Relaxed structures: MgNb17C9

A second Mg atom was put on Nb sites at different distances from the first, in Mg-doped Nb2C. All runs used one cell of 27 atoms, in which the atoms and the lattice relaxed.

MgNb17C9 (Cm), relaxed in r2SCAN:
{"group": "Cm", "cell": {"a": 11.272, "b": 9.419, "c": 7.373, "beta": 104.0}, "sites": [["C", "2a", 0.0002, 0, 0.004], ["C", "2a", 0.1718, 0.5, 0.3367], ["C", "2a", 0.3337, 0, 0.6656], ["C", "4b", 0.0027, 0.1707, 0.498], ["C", "4b", 0.1653, 0.3325, 0.8347], ["C", "4b", 0.3328, 0.167, 0.1663], ["Mg", "2a", 0.4714, 0.5, 0.6957], ["Nb", "2a", 0.0318, 0, 0.3156], ["Nb", "2a", 0.1354, 0.5, 0.0236], ["Nb", "2a", 0.1885, 0.5, 0.6427], ["Nb", "2a", 0.3046, 0, 0.3578], ["Nb", "2a", 0.3597, 0, 0.9719], ["Nb", "4b", 0.0284, 0.3341, 0.2993], ["Nb", "4b", 0.1374, 0.1683, 0.0295], ["Nb", "4b", 0.1941, 0.1708, 0.635], ["Nb", "4b", 0.3095, 0.3317, 0.3619], ["Nb", "4b", 0.3608, 0.3331, 0.9721], ["Nb", "4b", 0.4704, 0.171, 0.6964]]}

MgNb17C9 (Cm), relaxed in PBEsol:
{"group": "Cm", "cell": {"a": 11.206, "b": 9.339, "c": 7.325, "beta": 104.11}, "sites": [["C", "2a", 0.0003, 0, 0.0045], ["C", "2a", 0.1709, 0.5, 0.3358], ["C", "2a", 0.3337, 0, 0.6657], ["C", "4b", 0.0025, 0.1705, 0.4982], ["C", "4b", 0.1656, 0.3326, 0.8345], ["C", "4b", 0.3327, 0.167, 0.1664], ["Mg", "2a", 0.4709, 0.5, 0.6959], ["Nb", "2a", 0.0319, 0, 0.315], ["Nb", "2a", 0.136, 0.5, 0.0241], ["Nb", "2a", 0.1886, 0.5, 0.642], ["Nb", "2a", 0.3052, 0, 0.3582], ["Nb", "2a", 0.359, 0, 0.9714], ["Nb", "4b", 0.0281, 0.3343, 0.3], ["Nb", "4b", 0.1379, 0.1683, 0.0293], ["Nb", "4b", 0.1942, 0.1704, 0.6356], ["Nb", "4b", 0.3093, 0.3321, 0.3614], ["Nb", "4b", 0.3607, 0.333, 0.973], ["Nb", "4b", 0.4709, 0.1704, 0.6955]]}

MgNb17C9 (Cm), relaxed in r2SCAN+rVV10:
{"group": "Cm", "cell": {"a": 11.253, "b": 9.4, "c": 7.359, "beta": 103.99}, "sites": [["C", "2a", 0.0002, 0, 0.0038], ["C", "2a", 0.1717, 0.5, 0.3366], ["C", "2a", 0.3338, 0, 0.6656], ["C", "4b", 0.0027, 0.1705, 0.4981], ["C", "4b", 0.1652, 0.3324, 0.8347], ["C", "4b", 0.3329, 0.167, 0.1663], ["Mg", "2a", 0.4713, 0.5, 0.6957], ["Nb", "2a", 0.0319, 0, 0.3152], ["Nb", "2a", 0.1352, 0.5, 0.0235], ["Nb", "2a", 0.1886, 0.5, 0.6427], ["Nb", "2a", 0.3048, 0, 0.358], ["Nb", "2a", 0.3599, 0, 0.9718], ["Nb", "4b", 0.0284, 0.334, 0.2992], ["Nb", "4b", 0.1374, 0.1683, 0.0296], ["Nb", "4b", 0.1942, 0.1707, 0.635], ["Nb", "4b", 0.3095, 0.3318, 0.3621], ["Nb", "4b", 0.3607, 0.3331, 0.972], ["Nb", "4b", 0.4704, 0.1712, 0.6965]]}

Mg2Nb16C9 (C2/m), close pair, relaxed in r2SCAN:
{"group": "C2/m", "cell": {"a": 11.287, "b": 9.43, "c": 7.38, "beta": 104.45}, "sites": [["C", "2a", 0, 0, 0], ["C", "4h", 0, 0.1732, 0.5], ["C", "4i", 0.1716, 0.5, 0.3371], ["C", "8j", 0.1657, 0.332, 0.8353], ["Mg", "4i", 0.031, 0, 0.3116], ["Nb", "4i", 0.1384, 0.5, 0.0264], ["Nb", "4i", 0.1849, 0.5, 0.6404], ["Nb", "8j", 0.0305, 0.3314, 0.2993], ["Nb", "8j", 0.1382, 0.1668, 0.0276], ["Nb", "8j", 0.1915, 0.1724, 0.6359]]}

Mg2Nb16C9 (C2/m), close pair, relaxed in PBEsol:
{"group": "C2/m", "cell": {"a": 11.216, "b": 9.343, "c": 7.34, "beta": 104.45}, "sites": [["C", "2a", 0, 0, 0], ["C", "4h", 0, 0.1734, 0.5], ["C", "4i", 0.1708, 0.5, 0.3364], ["C", "8j", 0.166, 0.3323, 0.8352], ["Mg", "4i", 0.0314, 0, 0.3111], ["Nb", "4i", 0.1387, 0.5, 0.0269], ["Nb", "4i", 0.1858, 0.5, 0.6403], ["Nb", "8j", 0.03, 0.3318, 0.3], ["Nb", "8j", 0.1385, 0.167, 0.0271], ["Nb", "8j", 0.1918, 0.1718, 0.6367]]}

Mg2Nb16C9 (C2/m), close pair, relaxed in r2SCAN+rVV10:
{"group": "C2/m", "cell": {"a": 11.266, "b": 9.412, "c": 7.366, "beta": 104.46}, "sites": [["C", "2a", 0, 0, 0], ["C", "4h", 0, 0.1729, 0.5], ["C", "4i", 0.1715, 0.5, 0.337], ["C", "8j", 0.1656, 0.332, 0.8352], ["Mg", "4i", 0.0311, 0, 0.3114], ["Nb", "4i", 0.1381, 0.5, 0.0263], ["Nb", "4i", 0.1853, 0.5, 0.6405], ["Nb", "8j", 0.0306, 0.3312, 0.2993], ["Nb", "8j", 0.1382, 0.1668, 0.0279], ["Nb", "8j", 0.1917, 0.1722, 0.6359]]}

Mg2Nb16C9 (C2/m), middle pair, relaxed in r2SCAN:
{"group": "C2/m", "cell": {"a": 11.29, "b": 9.394, "c": 7.394, "beta": 104.03}, "sites": [["C", "2b", 0, 0.5, 0], ["C", "4h", 0, 0.33, 0.5], ["C", "4i", 0.1676, 0, 0.3301], ["C", "8j", 0.1628, 0.1716, 0.8347], ["Mg", "4i", 0.1939, 0, 0.637], ["Nb", "4i", 0.0214, 0.5, 0.3078], ["Nb", "4i", 0.1359, 0, 0.0159], ["Nb", "8j", 0.0306, 0.1695, 0.301], ["Nb", "8j", 0.1423, 0.3346, 0.0361], ["Nb", "8j", 0.1944, 0.3314, 0.639]]}

Mg2Nb16C9 (C2/m), middle pair, relaxed in PBEsol:
{"group": "C2/m", "cell": {"a": 11.216, "b": 9.316, "c": 7.352, "beta": 104.17}, "sites": [["C", "2b", 0, 0.5, 0], ["C", "4h", 0, 0.3307, 0.5], ["C", "4i", 0.1672, 0, 0.3286], ["C", "8j", 0.1629, 0.1713, 0.8347], ["Mg", "4i", 0.1935, 0, 0.6359], ["Nb", "4i", 0.0223, 0.5, 0.308], ["Nb", "4i", 0.136, 0, 0.017], ["Nb", "8j", 0.0301, 0.1698, 0.3014], ["Nb", "8j", 0.1423, 0.3351, 0.0348], ["Nb", "8j", 0.1947, 0.3312, 0.64]]}

Mg2Nb16C9 (C2/m), middle pair, relaxed in r2SCAN+rVV10:
{"group": "C2/m", "cell": {"a": 11.278, "b": 9.375, "c": 7.373, "beta": 104.0}, "sites": [["C", "2b", 0, 0.5, 0], ["C", "4h", 0, 0.3299, 0.5], ["C", "4i", 0.1678, 0, 0.3308], ["C", "8j", 0.1628, 0.1716, 0.8346], ["Mg", "4i", 0.1941, 0, 0.6373], ["Nb", "4i", 0.0214, 0.5, 0.3077], ["Nb", "4i", 0.1359, 0, 0.0161], ["Nb", "8j", 0.0306, 0.1692, 0.301], ["Nb", "8j", 0.1423, 0.3347, 0.0364], ["Nb", "8j", 0.1943, 0.3316, 0.6388]]}

Mg2Nb16C9 (Cm), far pair, relaxed in r2SCAN:
{"group": "Cm", "cell": {"a": 11.264, "b": 9.418, "c": 7.411, "beta": 104.4}, "sites": [["C", "2a", 0.0001, 0, 0.0028], ["C", "2a", 0.1721, 0.5, 0.3441], ["C", "2a", 0.3393, 0, 0.67], ["C", "4b", 0.0025, 0.1707, 0.4977], ["C", "4b", 0.1685, 0.3273, 0.8323], ["C", "4b", 0.331, 0.168, 0.1683], ["Mg", "2a", 0.1382, 0.5, 0.0301], ["Mg", "2a", 0.4721, 0.5, 0.6957], ["Nb", "2a", 0.0288, 0, 0.313], ["Nb", "2a", 0.1889, 0.5, 0.6487], ["Nb", "2a", 0.3026, 0, 0.3561], ["Nb", "2a", 0.3514, 0, 0.9713], ["Nb", "4b", 0.0266, 0.3358, 0.2994], ["Nb", "4b", 0.1364, 0.17, 0.0304], ["Nb", "4b", 0.195, 0.1671, 0.6289], ["Nb", "4b", 0.3072, 0.3317, 0.3621], ["Nb", "4b", 0.3603, 0.3317, 0.9701], ["Nb", "4b", 0.4757, 0.1692, 0.6948]]}

Mg2Nb16C9 (Cm), far pair, relaxed in PBEsol:
{"group": "Cm", "cell": {"a": 11.192, "b": 9.34, "c": 7.364, "beta": 104.45}, "sites": [["C", "2a", 0.0003, 0, 0.0035], ["C", "2a", 0.1714, 0.5, 0.3431], ["C", "2a", 0.3386, 0, 0.6689], ["C", "4b", 0.0022, 0.1707, 0.4977], ["C", "4b", 0.1685, 0.3278, 0.8323], ["C", "4b", 0.3312, 0.1679, 0.1678], ["Mg", "2a", 0.1374, 0.5, 0.0296], ["Mg", "2a", 0.472, 0.5, 0.696], ["Nb", "2a", 0.0291, 0, 0.3125], ["Nb", "2a", 0.1898, 0.5, 0.6478], ["Nb", "2a", 0.3035, 0, 0.3566], ["Nb", "2a", 0.3516, 0, 0.9709], ["Nb", "4b", 0.0266, 0.3357, 0.3006], ["Nb", "4b", 0.1367, 0.17, 0.0299], ["Nb", "4b", 0.1951, 0.1672, 0.6296], ["Nb", "4b", 0.3071, 0.3319, 0.3618], ["Nb", "4b", 0.3604, 0.3316, 0.9713], ["Nb", "4b", 0.4754, 0.1693, 0.6944]]}

Mg2Nb16C9 (Cm), far pair, relaxed in r2SCAN+rVV10:
{"group": "Cm", "cell": {"a": 11.246, "b": 9.399, "c": 7.395, "beta": 104.41}, "sites": [["C", "2a", 0.0002, 0, 0.0026], ["C", "2a", 0.1721, 0.5, 0.3438], ["C", "2a", 0.3392, 0, 0.6699], ["C", "4b", 0.0024, 0.1705, 0.4979], ["C", "4b", 0.1685, 0.3275, 0.8325], ["C", "4b", 0.3309, 0.168, 0.1683], ["Mg", "2a", 0.1381, 0.5, 0.0302], ["Mg", "2a", 0.4722, 0.5, 0.6957], ["Nb", "2a", 0.0289, 0, 0.3127], ["Nb", "2a", 0.189, 0.5, 0.6481], ["Nb", "2a", 0.3027, 0, 0.3562], ["Nb", "2a", 0.3517, 0, 0.9713], ["Nb", "4b", 0.0266, 0.3357, 0.2993], ["Nb", "4b", 0.1363, 0.1703, 0.0306], ["Nb", "4b", 0.1951, 0.1672, 0.6288], ["Nb", "4b", 0.3072, 0.3318, 0.3622], ["Nb", "4b", 0.3603, 0.3318, 0.9702], ["Nb", "4b", 0.4757, 0.1691, 0.695]]}
